Relaxed structures from a DFT study of these cases:
- a parallel bilayer of MoS2 in AbA BcB stacking; under a vertical pressure of 4 GPa, sites lettered from the bottom, anions in capitals
- a parallel bilayer of MoS2 midway between AbA BcB and AbA CaC stacking; under a vertical pressure of 4 GPa, sites lettered from the bottom, anions in capitals
- a parallel bilayer of MoS2 in AbA AbA stacking; under a vertical pressure of 4 GPa, sites lettered from the bottom, anions in capitals
- a parallel bilayer of MoS2 sliding from AbA BcB to AbA CaC stacking; under a vertical pressure of 4 GPa, sites lettered from the bottom, anions in capitals
- a parallel bilayer of MoS2 with its upper layer shifted 1/6 of the cell's long diagonal from AbA AbA stacking; under a vertical pressure of 4 GPa, sites lettered from the bottom, anions in capitals
- a parallel bilayer of MoS2 with its upper layer shifted 5/12 of the cell's long diagonal from AbA AbA stacking; under a vertical pressure of 4 GPa, sites lettered from the bottom, anions in capitals

They can include metastable forms, forms that only their symmetry keeps from distorting, and reference structures, such as a clean host or a free molecule. Many lattices were held, and may come from another functional.

A free-standing sheet (2 Mo and 4 S atoms), relaxed in r2SCAN+rVV10 under a vertical pressure of 4 GPa:
6
Lattice="2.7463 -1.5856 0 2.7463 1.5856 0 0 0 24" pbc="T T F"
S 0 0 7.239
Mo 1.831 0 8.786
S 0 0 10.336
S 0 0 13.664
Mo 1.831 0 15.214
S 0 0 16.761

A free-standing sheet (2 Mo and 4 S atoms), relaxed in r2SCAN+rVV10 with the layers' lateral shift held under a vertical pressure of 4 GPa:
6
Lattice="2.7463 -1.5856 0 2.7463 1.5856 0 0 0 24" pbc="T T F"
S 0.007 0 7.358
Mo 1.832 0 8.906
S 5.485 0 10.455
S 0.923 0 13.545
Mo 2.745 0 15.094
S 0.909 0 16.642

A free-standing sheet (2 Mo and 4 S atoms), relaxed in r2SCAN+rVV10 under a vertical pressure of 4 GPa:
6
Lattice="2.7463 -1.5856 0 2.7463 1.5856 0 0 0 24" pbc="T T F"
S 0 0 7.517
Mo 1.831 0 9.064
S 0 0 10.614
S 1.831 0 13.387
Mo 3.662 0 14.935
S 1.831 0 16.483

A free-standing sheet (2 Mo and 4 S atoms), relaxed in r2SCAN+rVV10 with the layers' lateral shift held under a vertical pressure of 4 GPa:
6
Lattice="2.7463 -1.5856 0 2.7463 1.5856 0 0 0 24" pbc="T T F"
S 5.49 0 7.491
Mo 1.831 0 9.038
S 0.003 0 10.588
S 2.286 0 13.413
Mo 4.12 0 14.961
S 2.291 0 16.509

A free-standing sheet (2 Mo and 4 S atoms), relaxed in r2SCAN+rVV10 with the layers' lateral shift held under a vertical pressure of 4 GPa:
6
Lattice="2.7463 -1.5856 0 2.7463 1.5856 0 0 0 24" pbc="T T F"
S 5.492 0 7.47
Mo 1.831 0 9.017
S 0 0 10.566
S 2.747 0 13.434
Mo 4.578 0 14.983
S 2.746 0 16.53

A free-standing sheet (1 Mo and 2 S atoms), relaxed in r2SCAN+rVV10:
3
Lattice="2.7656 -1.5856 0 2.7656 1.5856 0 0 0 18" pbc="T T F"
S 0.001 0 7.445
Mo 1.842 0 9
S 0.001 0 10.555

A free-standing sheet (2 Mo and 4 S atoms), relaxed in rev-vdW-DF2 under a vertical pressure of 4 GPa:
6
Lattice="2.7394 -1.5816 0 2.7394 1.5816 0 0 0 24" pbc="T T F"
S 0 0 7.237
Mo 1.826 0 8.797
S 0 0 10.359
S 0 0 13.641
Mo 1.826 0 15.203
S 0 0 16.763

A free-standing sheet (2 Mo and 4 S atoms), relaxed in rev-vdW-DF2 with the layers' lateral shift held under a vertical pressure of 4 GPa:
6
Lattice="2.7394 -1.5816 0 2.7394 1.5816 0 0 0 24" pbc="T T F"
S 0.008 0 7.359
Mo 1.827 0 8.919
S 5.47 0 10.481
S 0.921 0 13.519
Mo 2.738 0 15.081
S 0.906 0 16.641

A free-standing sheet (2 Mo and 4 S atoms), relaxed in rev-vdW-DF2 under a vertical pressure of 4 GPa:
6
Lattice="2.7394 -1.5816 0 2.7394 1.5816 0 0 0 24" pbc="T T F"
S 0 0 7.529
Mo 1.826 0 9.088
S 0 0 10.651
S 1.826 0 13.35
Mo 3.653 0 14.911
S 1.826 0 16.471

A free-standing sheet (2 Mo and 4 S atoms), relaxed in rev-vdW-DF2 with the layers' lateral shift held under a vertical pressure of 4 GPa:
6
Lattice="2.7394 -1.5816 0 2.7394 1.5816 0 0 0 24" pbc="T T F"
S 5.475 0 7.501
Mo 1.826 0 9.06
S 0.003 0 10.623
S 2.28 0 13.378
Mo 4.11 0 14.939
S 2.285 0 16.499

A free-standing sheet (2 Mo and 4 S atoms), relaxed in rev-vdW-DF2 with the layers' lateral shift held under a vertical pressure of 4 GPa:
6
Lattice="2.7394 -1.5816 0 2.7394 1.5816 0 0 0 24" pbc="T T F"
S 5.478 0 7.478
Mo 1.827 0 9.038
S 0.001 0 10.599
S 2.74 0 13.401
Mo 4.566 0 14.962
S 2.739 0 16.522

A free-standing sheet (1 Mo and 2 S atoms), relaxed in rev-vdW-DF2:
3
Lattice="2.7586 -1.5816 0 2.7586 1.5816 0 0 0 18" pbc="T T F"
S 0.001 0 7.433
Mo 1.838 0 9
S 0.001 0 10.567

A free-standing sheet (2 Mo and 4 S atoms), relaxed in optB86b-vdW under a vertical pressure of 4 GPa:
6
Lattice="2.7376 -1.5805 0 2.7376 1.5805 0 0 0 24" pbc="T T F"
S 0 0 7.234
Mo 1.825 0 8.794
S 0 0 10.357
S 0 0 13.643
Mo 1.825 0 15.206
S 0 0 16.766

A free-standing sheet (2 Mo and 4 S atoms), relaxed in optB86b-vdW with the layers' lateral shift held under a vertical pressure of 4 GPa:
6
Lattice="2.7376 -1.5805 0 2.7376 1.5805 0 0 0 24" pbc="T T F"
S 0.007 0 7.355
Mo 1.826 0 8.915
S 5.467 0 10.477
S 0.921 0 13.523
Mo 2.736 0 15.085
S 0.906 0 16.646

A free-standing sheet (2 Mo and 4 S atoms), relaxed in optB86b-vdW under a vertical pressure of 4 GPa:
6
Lattice="2.7376 -1.5805 0 2.7376 1.5805 0 0 0 24" pbc="T T F"
S 0 0 7.523
Mo 1.825 0 9.083
S 0 0 10.646
S 1.825 0 13.355
Mo 3.65 0 14.916
S 1.825 0 16.477

A free-standing sheet (2 Mo and 4 S atoms), relaxed in optB86b-vdW with the layers' lateral shift held under a vertical pressure of 4 GPa:
6
Lattice="2.7376 -1.5805 0 2.7376 1.5805 0 0 0 24" pbc="T T F"
S 5.472 0 7.495
Mo 1.825 0 9.055
S 0.003 0 10.618
S 2.279 0 13.383
Mo 4.107 0 14.944
S 2.283 0 16.505

A free-standing sheet (2 Mo and 4 S atoms), relaxed in optB86b-vdW with the layers' lateral shift held under a vertical pressure of 4 GPa:
6
Lattice="2.7376 -1.5805 0 2.7376 1.5805 0 0 0 24" pbc="T T F"
S 5.474 0 7.472
Mo 1.825 0 9.033
S 0.001 0 10.595
S 2.738 0 13.405
Mo 4.563 0 14.967
S 2.737 0 16.528

A free-standing sheet (1 Mo and 2 S atoms), relaxed in optB86b-vdW:
3
Lattice="2.7567 -1.5805 0 2.7567 1.5805 0 0 0 18" pbc="T T F"
S 0.001 0 7.432
Mo 1.836 0 9
S 0.001 0 10.568

A free-standing sheet (2 Mo and 4 S atoms), relaxed in LDA under a vertical pressure of 4 GPa:
6
Lattice="2.7023 -1.5602 0 2.7023 1.5602 0 0 0 24" pbc="T T F"
S 0 0 7.278
Mo 1.802 0 8.825
S 0 0 10.374
S 0 0 13.626
Mo 1.802 0 15.175
S 0 0 16.722

A free-standing sheet (2 Mo and 4 S atoms), relaxed in LDA with the layers' lateral shift held under a vertical pressure of 4 GPa:
6
Lattice="2.7023 -1.5602 0 2.7023 1.5602 0 0 0 24" pbc="T T F"
S 0.007 0 7.412
Mo 1.802 0 8.959
S 5.397 0 10.508
S 0.908 0 13.492
Mo 2.701 0 15.041
S 0.894 0 16.588

A free-standing sheet (2 Mo and 4 S atoms), relaxed in LDA under a vertical pressure of 4 GPa:
6
Lattice="2.7023 -1.5602 0 2.7023 1.5602 0 0 0 24" pbc="T T F"
S 0 0 7.606
Mo 1.802 0 9.151
S 0 0 10.702
S 1.802 0 13.299
Mo 3.603 0 14.848
S 1.802 0 16.395

A free-standing sheet (2 Mo and 4 S atoms), relaxed in LDA with the layers' lateral shift held under a vertical pressure of 4 GPa:
6
Lattice="2.7023 -1.5602 0 2.7023 1.5602 0 0 0 24" pbc="T T F"
S 5.401 0 7.574
Mo 1.801 0 9.12
S 0.004 0 10.67
S 2.249 0 13.33
Mo 4.054 0 14.879
S 2.254 0 16.426

A free-standing sheet (2 Mo and 4 S atoms), relaxed in LDA with the layers' lateral shift held under a vertical pressure of 4 GPa:
6
Lattice="2.7023 -1.5602 0 2.7023 1.5602 0 0 0 24" pbc="T T F"
S 5.404 0 7.547
Mo 1.802 0 9.094
S 0.001 0 10.643
S 2.703 0 13.357
Mo 4.504 0 14.906
S 2.701 0 16.453

A free-standing sheet (1 Mo and 2 S atoms), relaxed in LDA:
3
Lattice="2.7212 -1.5602 0 2.7212 1.5602 0 0 0 18" pbc="T T F"
S 0.001 0 7.447
Mo 1.813 0 9
S 0.001 0 10.553

A free-standing sheet (2 Mo and 4 S atoms), relaxed in r2SCAN+rVV10 with the layers' lateral shift held under a vertical pressure of 4 GPa:
6
Lattice="2.7463 -1.5856 0 2.7463 1.5856 0 0 0 24" pbc="T T F"
S 2.746 1.579 7.423
Mo 1.831 -0.001 8.97
S 2.747 -1.577 10.52
S 2.747 0.388 13.48
Mo 4.577 0.398 15.03
S 2.746 0.403 16.577
